Relaxed surfaces of AgBa2O3 (Immm)

Miller indices refer to the conventional cell with roughly a = 3.8 Å, b = 4.3 Å, c = 13.7 Å. A slab's termination, or an adsorbate's site, needn't be the most stable one. Unless it was free, the lattice is the bulk crystal's, which may come from another functional.

A (110) slab with H added as an adsorbate (8 Ag, 16 Ba, 1 H and 24 O atoms, net moment 1 μB), relaxed in RPBE with the first 35 atoms held:
49
Lattice="7.4434 0 0 -2.8393 10.7649 0 0 0 27.4028" pbc="T T F"
O 3.855 9.057 7.072
Ag 2.249 5.188 8.065
Ba 5.328 7.352 8.085
Ba 1.624 8.86 8.083
Ag 4.555 10.683 8.11
Ba 3.126 1.843 8.214
Ba -0.799 3.583 8.19
O 4.183 4.306 8.21
O 0.295 6.008 8.188
O 5.435 0.764 8.292
O -0.929 9.858 8.277
O 0.63 1.488 9.26
O 2.985 6.998 9.671
O 3.304 2.106 10.922
Ag 1.297 3.038 10.936
O -0.741 3.893 10.889
Ba 0.594 6.486 10.934
Ba 5.792 1.156 11.011
Ba 4.247 4.944 10.968
O -1.878 7.599 10.965
Ag 3.613 8.429 10.999
O 1.656 9.251 11.006
Ba -0.822 10.317 10.993
O 4.253 9.866 12.35
O 1.965 4.67 12.553
Ba 3.265 2.616 13.891
Ba -0.404 4.219 13.91
O 4.562 5.285 13.896
Ag 2.604 6.107 13.904
O 0.652 6.938 13.938
Ba 1.97 9.592 13.935
Ag 0.316 0.734 13.967
O 5.753 1.665 13.98
Ba -1.82 8.051 13.969
O -0.485 10.643 14.014
O 3.215 7.511 15.27
O 0.946 2.204 15.459
O 3.687 3.06 16.626
O -0.351 4.779 16.64
Ba 2.427 0.221 16.7
Ba 5.948 1.939 16.692
O -1.469 8.554 16.686
O 2.046 10.238 16.664
Ag 1.65 3.877 16.84
Ba 4.609 5.647 16.821
Ba 0.856 7.209 16.827
Ag 3.992 9.355 16.821
O 2.569 6.038 18.431
H 2.388 5.636 19.293

A (110) slab with H added as an adsorbate (8 Ag, 16 Ba, 1 H and 24 O atoms, net moment 1 μB), relaxed in RPBE with the first 35 atoms held:
49
Lattice="7.4434 0 0 -2.8393 10.7649 0 0 0 27.4028" pbc="T T F"
O 3.855 9.057 7.072
Ag 2.249 5.188 8.065
Ba 5.328 7.352 8.085
Ba 1.624 8.86 8.083
Ag 4.555 10.683 8.11
Ba 3.126 1.843 8.214
Ba -0.799 3.583 8.19
O 4.183 4.306 8.21
O 0.295 6.008 8.188
O 5.435 0.764 8.292
O -0.929 9.858 8.277
O 0.63 1.488 9.26
O 2.985 6.998 9.671
O 3.304 2.106 10.922
Ag 1.297 3.038 10.936
O -0.741 3.893 10.889
Ba 0.594 6.486 10.934
Ba 5.792 1.156 11.011
Ba 4.247 4.944 10.968
O -1.878 7.599 10.965
Ag 3.613 8.429 10.999
O 1.656 9.251 11.006
Ba -0.822 10.317 10.993
O 4.253 9.866 12.35
O 1.965 4.67 12.553
Ba 3.265 2.616 13.891
Ba -0.404 4.219 13.91
O 4.562 5.285 13.896
Ag 2.604 6.107 13.904
O 0.652 6.938 13.938
Ba 1.97 9.592 13.935
Ag 0.316 0.734 13.967
O 5.753 1.665 13.98
Ba -1.82 8.051 13.969
O -0.485 10.643 14.014
O 3.223 7.56 15.22
O 0.947 2.371 15.574
O 3.775 2.917 16.537
Ba 2.395 0.279 16.676
Ba 5.961 1.867 16.735
O -1.501 8.589 16.717
O 1.995 10.134 16.739
Ag 1.755 3.842 16.891
Ba 4.432 5.717 16.89
Ba 0.95 7.44 16.87
Ag 3.981 9.348 16.857
O -0.624 4.609 17.289
O 2.217 5.632 17.923
H -0.121 4.829 18.094

A (110) slab (8 Ag, 16 Ba and 24 O atoms), relaxed in RPBE with the first 35 atoms held:
48
Lattice="7.4434 0 0 -2.8393 10.7649 0 0 0 27.4028" pbc="T T F"
O 3.855 9.057 7.072
Ag 2.249 5.188 8.065
Ba 5.328 7.352 8.085
Ba 1.624 8.86 8.083
Ag 4.555 10.683 8.11
Ba 3.126 1.843 8.214
Ba -0.799 3.583 8.19
O 4.183 4.306 8.21
O 0.295 6.008 8.188
O 5.435 0.764 8.292
O -0.929 9.858 8.277
O 0.63 1.488 9.26
O 2.985 6.998 9.671
O 3.304 2.106 10.922
Ag 1.297 3.038 10.936
O -0.741 3.893 10.889
Ba 0.594 6.486 10.934
Ba 5.792 1.156 11.011
Ba 4.247 4.944 10.968
O -1.878 7.599 10.965
Ag 3.613 8.429 10.999
O 1.656 9.251 11.006
Ba -0.822 10.317 10.993
O 4.253 9.866 12.35
O 1.965 4.67 12.553
Ba 3.265 2.616 13.891
Ba -0.404 4.219 13.91
O 4.562 5.285 13.896
Ag 2.604 6.107 13.904
O 0.652 6.938 13.938
Ba 1.97 9.592 13.935
Ag 0.316 0.734 13.967
O 5.753 1.665 13.98
Ba -1.82 8.051 13.969
O -0.485 10.643 14.014
O 3.231 7.537 15.233
O 0.984 2.282 15.647
O 3.624 3.013 16.611
O -0.296 4.674 16.626
Ba 2.41 0.186 16.714
Ba 5.93 1.929 16.688
O -1.52 8.528 16.717
O 2.031 10.229 16.694
Ag 1.663 3.854 16.794
Ba 4.594 5.677 16.821
Ba 0.89 7.186 16.819
Ag 3.967 9.346 16.84
O 2.362 5.479 17.833

A (110) slab with C added as an adsorbate (8 Ag, 16 Ba, 1 C and 24 O atoms, net moment 2 μB), relaxed in RPBE with the first 35 atoms held:
49
Lattice="7.4434 0 0 -2.8393 10.7649 0 0 0 27.4028" pbc="T T F"
O 3.855 9.057 7.072
Ag 2.249 5.188 8.065
Ba 5.328 7.352 8.085
Ba 1.624 8.86 8.083
Ag 4.555 10.683 8.11
Ba 3.126 1.843 8.214
Ba -0.799 3.583 8.19
O 4.183 4.306 8.21
O 0.295 6.008 8.188
O 5.435 0.764 8.292
O -0.929 9.858 8.277
O 0.63 1.488 9.26
O 2.985 6.998 9.671
O 3.304 2.106 10.922
Ag 1.297 3.038 10.936
O -0.741 3.893 10.889
Ba 0.594 6.486 10.934
Ba 5.792 1.156 11.011
Ba 4.247 4.944 10.968
O -1.878 7.599 10.965
Ag 3.613 8.429 10.999
O 1.656 9.251 11.006
Ba -0.822 10.317 10.993
O 4.253 9.866 12.35
O 1.965 4.67 12.553
Ba 3.265 2.616 13.891
Ba -0.404 4.219 13.91
O 4.562 5.285 13.896
Ag 2.604 6.107 13.904
O 0.652 6.938 13.938
Ba 1.97 9.592 13.935
Ag 0.316 0.734 13.967
O 5.753 1.665 13.98
Ba -1.82 8.051 13.969
O -0.485 10.643 14.014
O 3.256 7.581 15.264
O 0.986 2.296 15.571
O 3.61 2.981 16.61
O -0.313 4.638 16.61
O 1.988 10.056 16.64
Ba 5.968 1.906 16.74
O -1.593 8.397 16.656
Ba 2.387 0.209 16.759
Ag 1.653 3.835 16.769
Ba 4.596 5.614 16.845
Ag 3.908 9.189 16.827
Ba 0.853 7.171 16.852
O 2.345 5.466 17.803
C 4.499 10.555 18.236

A (110) slab with C added as an adsorbate (8 Ag, 16 Ba, 1 C and 24 O atoms), relaxed in RPBE with the first 35 atoms held:
49
Lattice="7.4434 0 0 -2.8393 10.7649 0 0 0 27.4028" pbc="T T F"
O 3.855 9.057 7.072
Ag 2.249 5.188 8.065
Ba 5.328 7.352 8.085
Ba 1.624 8.86 8.083
Ag 4.555 10.683 8.11
Ba 3.126 1.843 8.214
Ba -0.799 3.583 8.19
O 4.183 4.306 8.21
O 0.295 6.008 8.188
O 5.435 0.764 8.292
O -0.929 9.858 8.277
O 0.63 1.488 9.26
O 2.985 6.998 9.671
O 3.304 2.106 10.922
Ag 1.297 3.038 10.936
O -0.741 3.893 10.889
Ba 0.594 6.486 10.934
Ba 5.792 1.156 11.011
Ba 4.247 4.944 10.968
O -1.878 7.599 10.965
Ag 3.613 8.429 10.999
O 1.656 9.251 11.006
Ba -0.822 10.317 10.993
O 4.253 9.866 12.35
O 1.965 4.67 12.553
Ba 3.265 2.616 13.891
Ba -0.404 4.219 13.91
O 4.562 5.285 13.896
Ag 2.604 6.107 13.904
O 0.652 6.938 13.938
Ba 1.97 9.592 13.935
Ag 0.316 0.734 13.967
O 5.753 1.665 13.98
Ba -1.82 8.051 13.969
O -0.485 10.643 14.014
O 3.189 7.468 15.36
O 0.977 2.277 15.559
Ba 2.373 0.375 16.64
O -0.527 4.857 16.631
Ba 6.047 1.844 16.677
O 3.905 3.102 16.652
O -1.445 8.627 16.672
O 2 10.096 16.739
Ba 4.468 5.669 16.815
Ba 0.835 7.607 16.852
Ag 4 9.332 16.855
Ag 1.979 3.729 17.343
C 0.223 4.807 17.736
O -0.078 5.563 18.704

A (110) slab with N added as an adsorbate (8 Ag, 16 Ba, 1 N and 24 O atoms, net moment 1 μB), relaxed in RPBE with the first 35 atoms held:
49
Lattice="7.4434 0 0 -2.8393 10.7649 0 0 0 27.4028" pbc="T T F"
O 3.855 9.057 7.072
Ag 2.249 5.188 8.065
Ba 5.328 7.352 8.085
Ba 1.624 8.86 8.083
Ag 4.555 10.683 8.11
Ba 3.126 1.843 8.214
Ba -0.799 3.583 8.19
O 4.183 4.306 8.21
O 0.295 6.008 8.188
O 5.435 0.764 8.292
O -0.929 9.858 8.277
O 0.63 1.488 9.26
O 2.985 6.998 9.671
O 3.304 2.106 10.922
Ag 1.297 3.038 10.936
O -0.741 3.893 10.889
Ba 0.594 6.486 10.934
Ba 5.792 1.156 11.011
Ba 4.247 4.944 10.968
O -1.878 7.599 10.965
Ag 3.613 8.429 10.999
O 1.656 9.251 11.006
Ba -0.822 10.317 10.993
O 4.253 9.866 12.35
O 1.965 4.67 12.553
Ba 3.265 2.616 13.891
Ba -0.404 4.219 13.91
O 4.562 5.285 13.896
Ag 2.604 6.107 13.904
O 0.652 6.938 13.938
Ba 1.97 9.592 13.935
Ag 0.316 0.734 13.967
O 5.753 1.665 13.98
Ba -1.82 8.051 13.969
O -0.485 10.643 14.014
O 3.265 7.557 15.266
O 0.972 2.333 15.572
O 3.614 2.945 16.618
O 1.843 10.323 16.633
Ba 5.935 1.946 16.666
O -0.263 4.659 16.66
O -1.333 8.098 16.741
Ba 2.382 0.348 16.782
Ag 1.678 3.828 16.802
Ba 4.653 5.601 16.839
Ba 1.116 7.134 16.878
Ag 3.659 9.48 17.216
N -1.868 8.883 17.701
O 2.451 5.368 17.908

A (110) slab with N added as an adsorbate (8 Ag, 16 Ba, 1 N and 24 O atoms, net moment 1 μB), relaxed in RPBE with the first 35 atoms held:
49
Lattice="7.4434 0 0 -2.8393 10.7649 0 0 0 27.4028" pbc="T T F"
O 3.855 9.057 7.072
Ag 2.249 5.188 8.065
Ba 5.328 7.352 8.085
Ba 1.624 8.86 8.083
Ag 4.555 10.683 8.11
Ba 3.126 1.843 8.214
Ba -0.799 3.583 8.19
O 4.183 4.306 8.21
O 0.295 6.008 8.188
O 5.435 0.764 8.292
O -0.929 9.858 8.277
O 0.63 1.488 9.26
O 2.985 6.998 9.671
O 3.304 2.106 10.922
Ag 1.297 3.038 10.936
O -0.741 3.893 10.889
Ba 0.594 6.486 10.934
Ba 5.792 1.156 11.011
Ba 4.247 4.944 10.968
O -1.878 7.599 10.965
Ag 3.613 8.429 10.999
O 1.656 9.251 11.006
Ba -0.822 10.317 10.993
O 4.253 9.866 12.35
O 1.965 4.67 12.553
Ba 3.265 2.616 13.891
Ba -0.404 4.219 13.91
O 4.562 5.285 13.896
Ag 2.604 6.107 13.904
O 0.652 6.938 13.938
Ba 1.97 9.592 13.935
Ag 0.316 0.734 13.967
O 5.753 1.665 13.98
Ba -1.82 8.051 13.969
O -0.485 10.643 14.014
O 3.254 7.559 15.266
O 0.974 2.299 15.616
O 3.613 2.967 16.612
Ba 5.914 1.998 16.682
O -0.291 4.644 16.65
N -1.382 8.345 16.72
O 1.869 10.347 16.699
Ba 2.34 0.273 16.774
Ag 1.673 3.829 16.81
Ba 4.634 5.661 16.841
Ba 1.018 7.096 16.805
Ag 3.597 9.493 17.372
O 2.418 5.42 17.881
O -1.925 8.753 17.898

A (110) slab with N added as an adsorbate (8 Ag, 16 Ba, 1 N and 24 O atoms, net moment 1 μB), relaxed in RPBE with the first 35 atoms held:
49
Lattice="7.4434 0 0 -2.8393 10.7649 0 0 0 27.4028" pbc="T T F"
O 3.855 9.057 7.072
Ag 2.249 5.188 8.065
Ba 5.328 7.352 8.085
Ba 1.624 8.86 8.083
Ag 4.555 10.683 8.11
Ba 3.126 1.843 8.214
Ba -0.799 3.583 8.19
O 4.183 4.306 8.21
O 0.295 6.008 8.188
O 5.435 0.764 8.292
O -0.929 9.858 8.277
O 0.63 1.488 9.26
O 2.985 6.998 9.671
O 3.304 2.106 10.922
Ag 1.297 3.038 10.936
O -0.741 3.893 10.889
Ba 0.594 6.486 10.934
Ba 5.792 1.156 11.011
Ba 4.247 4.944 10.968
O -1.878 7.599 10.965
Ag 3.613 8.429 10.999
O 1.656 9.251 11.006
Ba -0.822 10.317 10.993
O 4.253 9.866 12.35
O 1.965 4.67 12.553
Ba 3.265 2.616 13.891
Ba -0.404 4.219 13.91
O 4.562 5.285 13.896
Ag 2.604 6.107 13.904
O 0.652 6.938 13.938
Ba 1.97 9.592 13.935
Ag 0.316 0.734 13.967
O 5.753 1.665 13.98
Ba -1.82 8.051 13.969
O -0.485 10.643 14.014
O 3.324 7.574 15.27
O 0.988 2.305 15.568
O 3.733 2.862 16.618
O -0.465 4.756 16.58
O 1.93 10.328 16.644
Ba 6.042 1.955 16.686
Ba 2.504 0.534 16.814
Ba 4.517 5.473 16.838
Ag 1.611 3.877 16.873
Ba 0.903 7.064 16.901
Ag 3.664 9.299 17.048
O -1.819 8.382 17.455
O 2.342 5.555 17.954
N -1.125 8.848 18.437

A (110) slab with N added as an adsorbate (8 Ag, 16 Ba, 1 N and 24 O atoms, net moment 1 μB), relaxed in RPBE with the first 35 atoms held:
49
Lattice="7.4434 0 0 -2.8393 10.7649 0 0 0 27.4028" pbc="T T F"
O 3.855 9.057 7.072
Ag 2.249 5.188 8.065
Ba 5.328 7.352 8.085
Ba 1.624 8.86 8.083
Ag 4.555 10.683 8.11
Ba 3.126 1.843 8.214
Ba -0.799 3.583 8.19
O 4.183 4.306 8.21
O 0.295 6.008 8.188
O 5.435 0.764 8.292
O -0.929 9.858 8.277
O 0.63 1.488 9.26
O 2.985 6.998 9.671
O 3.304 2.106 10.922
Ag 1.297 3.038 10.936
O -0.741 3.893 10.889
Ba 0.594 6.486 10.934
Ba 5.792 1.156 11.011
Ba 4.247 4.944 10.968
O -1.878 7.599 10.965
Ag 3.613 8.429 10.999
O 1.656 9.251 11.006
Ba -0.822 10.317 10.993
O 4.253 9.866 12.35
O 1.965 4.67 12.553
Ba 3.265 2.616 13.891
Ba -0.404 4.219 13.91
O 4.562 5.285 13.896
Ag 2.604 6.107 13.904
O 0.652 6.938 13.938
Ba 1.97 9.592 13.935
Ag 0.316 0.734 13.967
O 5.753 1.665 13.98
Ba -1.82 8.051 13.969
O -0.485 10.643 14.014
O 3.205 7.627 15.246
O 0.953 2.233 15.655
O 3.759 2.87 16.516
O -0.53 4.665 16.625
Ba 2.329 0.379 16.702
O -1.343 8.597 16.685
Ba 4.488 5.614 16.788
Ba 6.06 2.18 16.867
Ag 1.664 3.822 16.905
Ba 0.775 7.008 16.896
Ag 4.162 9.137 17.057
O 2.112 9.894 17.388
O 2.362 5.507 17.952
N 1.923 10.631 18.431

A (110) slab with N added as an adsorbate (8 Ag, 16 Ba, 1 N and 24 O atoms, net moment 1 μB), relaxed in RPBE with the first 35 atoms held:
49
Lattice="7.4434 0 0 -2.8393 10.7649 0 0 0 27.4028" pbc="T T F"
O 3.855 9.057 7.072
Ag 2.249 5.188 8.065
Ba 5.328 7.352 8.085
Ba 1.624 8.86 8.083
Ag 4.555 10.683 8.11
Ba 3.126 1.843 8.214
Ba -0.799 3.583 8.19
O 4.183 4.306 8.21
O 0.295 6.008 8.188
O 5.435 0.764 8.292
O -0.929 9.858 8.277
O 0.63 1.488 9.26
O 2.985 6.998 9.671
O 3.304 2.106 10.922
Ag 1.297 3.038 10.936
O -0.741 3.893 10.889
Ba 0.594 6.486 10.934
Ba 5.792 1.156 11.011
Ba 4.247 4.944 10.968
O -1.878 7.599 10.965
Ag 3.613 8.429 10.999
O 1.656 9.251 11.006
Ba -0.822 10.317 10.993
O 4.253 9.866 12.35
O 1.965 4.67 12.553
Ba 3.265 2.616 13.891
Ba -0.404 4.219 13.91
O 4.562 5.285 13.896
Ag 2.604 6.107 13.904
O 0.652 6.938 13.938
Ba 1.97 9.592 13.935
Ag 0.316 0.734 13.967
O 5.753 1.665 13.98
Ba -1.82 8.051 13.969
O -0.485 10.643 14.014
O 3.212 7.489 15.33
O 1.047 2.229 15.749
O -0.515 5.098 16.521
O 3.906 3.044 16.559
Ba 2.435 0.265 16.725
Ba 6.18 1.734 16.695
Ba 0.8 7.348 16.68
O -1.466 8.515 16.731
O 2.054 10.127 16.679
Ba 4.611 5.732 16.8
Ag 3.998 9.277 16.86
Ag 1.226 4.129 17.287
N 3.852 2.896 17.938
O 3.065 3.824 18.489

A (110) slab with O added as an adsorbate (8 Ag, 16 Ba and 25 O atoms), relaxed in RPBE with the first 35 atoms held:
49
Lattice="7.4434 0 0 -2.8393 10.7649 0 0 0 27.4028" pbc="T T F"
O 3.855 9.057 7.072
Ag 2.249 5.188 8.065
Ba 5.328 7.352 8.085
Ba 1.624 8.86 8.083
Ag 4.555 10.683 8.11
Ba 3.126 1.843 8.214
Ba -0.799 3.583 8.19
O 4.183 4.306 8.21
O 0.295 6.008 8.188
O 5.435 0.764 8.292
O -0.929 9.858 8.277
O 0.63 1.488 9.26
O 2.985 6.998 9.671
O 3.304 2.106 10.922
Ag 1.297 3.038 10.936
O -0.741 3.893 10.889
Ba 0.594 6.486 10.934
Ba 5.792 1.156 11.011
Ba 4.247 4.944 10.968
O -1.878 7.599 10.965
Ag 3.613 8.429 10.999
O 1.656 9.251 11.006
Ba -0.822 10.317 10.993
O 4.253 9.866 12.35
O 1.965 4.67 12.553
Ba 3.265 2.616 13.891
Ba -0.404 4.219 13.91
O 4.562 5.285 13.896
Ag 2.604 6.107 13.904
O 0.652 6.938 13.938
Ba 1.97 9.592 13.935
Ag 0.316 0.734 13.967
O 5.753 1.665 13.98
Ba -1.82 8.051 13.969
O -0.485 10.643 14.014
O 3.279 7.61 15.32
O 1.003 2.362 15.504
O 3.587 3.004 16.613
O -0.314 4.677 16.606
O -1.614 8.33 16.632
O 1.99 9.96 16.615
Ag 3.911 9.15 16.713
Ba 2.317 0.234 16.791
Ba 6.007 1.838 16.771
Ag 1.647 3.869 16.754
Ba 4.599 5.565 16.866
Ba 0.835 7.178 16.878
O 4.588 10.735 17.722
O 2.327 5.478 17.834

A (110) slab with O added as an adsorbate (8 Ag, 16 Ba and 25 O atoms), relaxed in RPBE with the first 35 atoms held:
49
Lattice="7.4434 0 0 -2.8393 10.7649 0 0 0 27.4028" pbc="T T F"
O 3.855 9.057 7.072
Ag 2.249 5.188 8.065
Ba 5.328 7.352 8.085
Ba 1.624 8.86 8.083
Ag 4.555 10.683 8.11
Ba 3.126 1.843 8.214
Ba -0.799 3.583 8.19
O 4.183 4.306 8.21
O 0.295 6.008 8.188
O 5.435 0.764 8.292
O -0.929 9.858 8.277
O 0.63 1.488 9.26
O 2.985 6.998 9.671
O 3.304 2.106 10.922
Ag 1.297 3.038 10.936
O -0.741 3.893 10.889
Ba 0.594 6.486 10.934
Ba 5.792 1.156 11.011
Ba 4.247 4.944 10.968
O -1.878 7.599 10.965
Ag 3.613 8.429 10.999
O 1.656 9.251 11.006
Ba -0.822 10.317 10.993
O 4.253 9.866 12.35
O 1.965 4.67 12.553
Ba 3.265 2.616 13.891
Ba -0.404 4.219 13.91
O 4.562 5.285 13.896
Ag 2.604 6.107 13.904
O 0.652 6.938 13.938
Ba 1.97 9.592 13.935
Ag 0.316 0.734 13.967
O 5.753 1.665 13.98
Ba -1.82 8.051 13.969
O -0.485 10.643 14.014
O 3.242 7.542 15.244
O 0.973 2.29 15.622
O -1.308 8.328 16.507
O 3.621 2.978 16.601
Ba 5.9 1.982 16.694
O -0.262 4.668 16.651
O 1.881 10.301 16.707
Ba 2.32 0.179 16.767
Ag 1.69 3.824 16.799
Ba 4.668 5.726 16.877
Ba 1.039 7.124 16.867
Ag 3.647 9.472 17.344
O -1.901 8.704 17.836
O 2.451 5.387 17.878

A (110) slab with O added as an adsorbate (8 Ag, 16 Ba and 25 O atoms), relaxed in RPBE with the first 35 atoms held:
49
Lattice="7.4434 0 0 -2.8393 10.7649 0 0 0 27.4028" pbc="T T F"
O 3.855 9.057 7.072
Ag 2.249 5.188 8.065
Ba 5.328 7.352 8.085
Ba 1.624 8.86 8.083
Ag 4.555 10.683 8.11
Ba 3.126 1.843 8.214
Ba -0.799 3.583 8.19
O 4.183 4.306 8.21
O 0.295 6.008 8.188
O 5.435 0.764 8.292
O -0.929 9.858 8.277
O 0.63 1.488 9.26
O 2.985 6.998 9.671
O 3.304 2.106 10.922
Ag 1.297 3.038 10.936
O -0.741 3.893 10.889
Ba 0.594 6.486 10.934
Ba 5.792 1.156 11.011
Ba 4.247 4.944 10.968
O -1.878 7.599 10.965
Ag 3.613 8.429 10.999
O 1.656 9.251 11.006
Ba -0.822 10.317 10.993
O 4.253 9.866 12.35
O 1.965 4.67 12.553
Ba 3.265 2.616 13.891
Ba -0.404 4.219 13.91
O 4.562 5.285 13.896
Ag 2.604 6.107 13.904
O 0.652 6.938 13.938
Ba 1.97 9.592 13.935
Ag 0.316 0.734 13.967
O 5.753 1.665 13.98
Ba -1.82 8.051 13.969
O -0.485 10.643 14.014
O 3.217 7.501 15.27
O 0.948 2.322 15.538
O 3.617 2.941 16.593
Ba 2.421 0.2 16.706
Ba 5.92 1.915 16.69
O -0.26 4.764 16.666
O -1.481 8.523 16.68
O 2.043 10.241 16.65
Ag 1.671 3.817 16.829
Ba 0.845 7.193 16.827
Ag 3.984 9.342 16.814
Ba 4.616 5.703 16.899
O 2.619 4.996 18.408
O 2.624 6.417 18.515

A (110) slab with O added as an adsorbate (8 Ag, 16 Ba and 25 O atoms), relaxed in RPBE with the first 35 atoms held:
49
Lattice="7.4434 0 0 -2.8393 10.7649 0 0 0 27.4028" pbc="T T F"
O 3.855 9.057 7.072
Ag 2.249 5.188 8.065
Ba 5.328 7.352 8.085
Ba 1.624 8.86 8.083
Ag 4.555 10.683 8.11
Ba 3.126 1.843 8.214
Ba -0.799 3.583 8.19
O 4.183 4.306 8.21
O 0.295 6.008 8.188
O 5.435 0.764 8.292
O -0.929 9.858 8.277
O 0.63 1.488 9.26
O 2.985 6.998 9.671
O 3.304 2.106 10.922
Ag 1.297 3.038 10.936
O -0.741 3.893 10.889
Ba 0.594 6.486 10.934
Ba 5.792 1.156 11.011
Ba 4.247 4.944 10.968
O -1.878 7.599 10.965
Ag 3.613 8.429 10.999
O 1.656 9.251 11.006
Ba -0.822 10.317 10.993
O 4.253 9.866 12.35
O 1.965 4.67 12.553
Ba 3.265 2.616 13.891
Ba -0.404 4.219 13.91
O 4.562 5.285 13.896
Ag 2.604 6.107 13.904
O 0.652 6.938 13.938
Ba 1.97 9.592 13.935
Ag 0.316 0.734 13.967
O 5.753 1.665 13.98
Ba -1.82 8.051 13.969
O -0.485 10.643 14.014
O 3.223 7.564 15.232
O 0.975 2.287 15.654
O 3.62 3.076 16.545
O -0.312 4.665 16.66
O -1.434 8.48 16.716
O 2.129 10.119 16.723
Ba 2.375 0.253 16.779
Ba 5.911 1.995 16.793
Ag 1.655 3.864 16.788
Ba 4.587 5.654 16.814
Ba 0.876 7.171 16.878
Ag 4.091 9.245 16.852
O 2.366 5.47 17.84
O 4.63 0.031 18.028

A (110) slab with O added as an adsorbate (8 Ag, 16 Ba and 25 O atoms), relaxed in RPBE with the first 35 atoms held:
49
Lattice="7.4434 0 0 -2.8393 10.7649 0 0 0 27.4028" pbc="T T F"
O 3.855 9.057 7.072
Ag 2.249 5.188 8.065
Ba 5.328 7.352 8.085
Ba 1.624 8.86 8.083
Ag 4.555 10.683 8.11
Ba 3.126 1.843 8.214
Ba -0.799 3.583 8.19
O 4.183 4.306 8.21
O 0.295 6.008 8.188
O 5.435 0.764 8.292
O -0.929 9.858 8.277
O 0.63 1.488 9.26
O 2.985 6.998 9.671
O 3.304 2.106 10.922
Ag 1.297 3.038 10.936
O -0.741 3.893 10.889
Ba 0.594 6.486 10.934
Ba 5.792 1.156 11.011
Ba 4.247 4.944 10.968
O -1.878 7.599 10.965
Ag 3.613 8.429 10.999
O 1.656 9.251 11.006
Ba -0.822 10.317 10.993
O 4.253 9.866 12.35
O 1.965 4.67 12.553
Ba 3.265 2.616 13.891
Ba -0.404 4.219 13.91
O 4.562 5.285 13.896
Ag 2.604 6.107 13.904
O 0.652 6.938 13.938
Ba 1.97 9.592 13.935
Ag 0.316 0.734 13.967
O 5.753 1.665 13.98
Ba -1.82 8.051 13.969
O -0.485 10.643 14.014
O 3.257 7.542 15.215
O 0.989 2.353 15.602
O -0.372 4.724 16.621
O 2.045 10.159 16.63
Ba 6.028 1.853 16.746
O 3.541 3.016 16.697
Ba 2.475 0.217 16.816
Ag 1.569 3.95 16.791
Ba 0.904 7.284 16.799
O -1.524 8.49 16.776
Ag 3.987 9.326 16.833
Ba 4.625 5.793 16.936
O 2.335 5.569 17.799
O 3.778 2.337 17.985

A (110) slab with CO added as an adsorbate (8 Ag, 16 Ba, 1 C and 25 O atoms), relaxed in RPBE with the first 35 atoms held:
50
Lattice="7.4434 0 0 -2.8393 10.7649 0 0 0 27.4028" pbc="T T F"
O 3.855 9.057 7.072
Ag 2.249 5.188 8.065
Ba 5.328 7.352 8.085
Ba 1.624 8.86 8.083
Ag 4.555 10.683 8.11
Ba 3.126 1.843 8.214
Ba -0.799 3.583 8.19
O 4.183 4.306 8.21
O 0.295 6.008 8.188
O 5.435 0.764 8.292
O -0.929 9.858 8.277
O 0.63 1.488 9.26
O 2.985 6.998 9.671
O 3.304 2.106 10.922
Ag 1.297 3.038 10.936
O -0.741 3.893 10.889
Ba 0.594 6.486 10.934
Ba 5.792 1.156 11.011
Ba 4.247 4.944 10.968
O -1.878 7.599 10.965
Ag 3.613 8.429 10.999
O 1.656 9.251 11.006
Ba -0.822 10.317 10.993
O 4.253 9.866 12.35
O 1.965 4.67 12.553
Ba 3.265 2.616 13.891
Ba -0.404 4.219 13.91
O 4.562 5.285 13.896
Ag 2.604 6.107 13.904
O 0.652 6.938 13.938
Ba 1.97 9.592 13.935
Ag 0.316 0.734 13.967
O 5.753 1.665 13.98
Ba -1.82 8.051 13.969
O -0.485 10.643 14.014
O 3.261 7.517 15.265
O 0.971 2.325 15.546
O 3.602 2.938 16.61
O -0.269 4.654 16.626
Ba 5.94 1.951 16.673
O -1.287 8.51 16.662
O 1.86 10.389 16.678
Ba 2.38 0.383 16.771
Ag 1.661 3.812 16.785
Ba 4.625 5.533 16.917
Ba 1.039 7.092 16.953
Ag 3.604 9.52 17.413
C -2.064 8.482 17.743
O 2.405 5.324 17.919
O -1.821 7.658 18.661

A (110) slab with CO added as an adsorbate (8 Ag, 16 Ba, 1 C and 25 O atoms), relaxed in RPBE with the first 35 atoms held:
50
Lattice="7.4434 0 0 -2.8393 10.7649 0 0 0 27.4028" pbc="T T F"
O 3.855 9.057 7.072
Ag 2.249 5.188 8.065
Ba 5.328 7.352 8.085
Ba 1.624 8.86 8.083
Ag 4.555 10.683 8.11
Ba 3.126 1.843 8.214
Ba -0.799 3.583 8.19
O 4.183 4.306 8.21
O 0.295 6.008 8.188
O 5.435 0.764 8.292
O -0.929 9.858 8.277
O 0.63 1.488 9.26
O 2.985 6.998 9.671
O 3.304 2.106 10.922
Ag 1.297 3.038 10.936
O -0.741 3.893 10.889
Ba 0.594 6.486 10.934
Ba 5.792 1.156 11.011
Ba 4.247 4.944 10.968
O -1.878 7.599 10.965
Ag 3.613 8.429 10.999
O 1.656 9.251 11.006
Ba -0.822 10.317 10.993
O 4.253 9.866 12.35
O 1.965 4.67 12.553
Ba 3.265 2.616 13.891
Ba -0.404 4.219 13.91
O 4.562 5.285 13.896
Ag 2.604 6.107 13.904
O 0.652 6.938 13.938
Ba 1.97 9.592 13.935
Ag 0.316 0.734 13.967
O 5.753 1.665 13.98
Ba -1.82 8.051 13.969
O -0.485 10.643 14.014
O 3.216 7.549 15.23
O 0.915 2.306 15.833
O 3.834 3.032 16.487
Ba 2.345 0.234 16.702
O -0.476 5.077 16.689
O -1.498 8.587 16.713
O 1.978 10.081 16.743
Ba 5.884 1.742 16.774
Ba 4.394 5.721 16.883
Ba 0.966 7.478 16.923
Ag 3.975 9.308 16.863
Ag 1.864 3.708 17.106
C -0.001 4.333 17.623
O 2.231 5.592 17.968
O -0.567 3.902 18.634
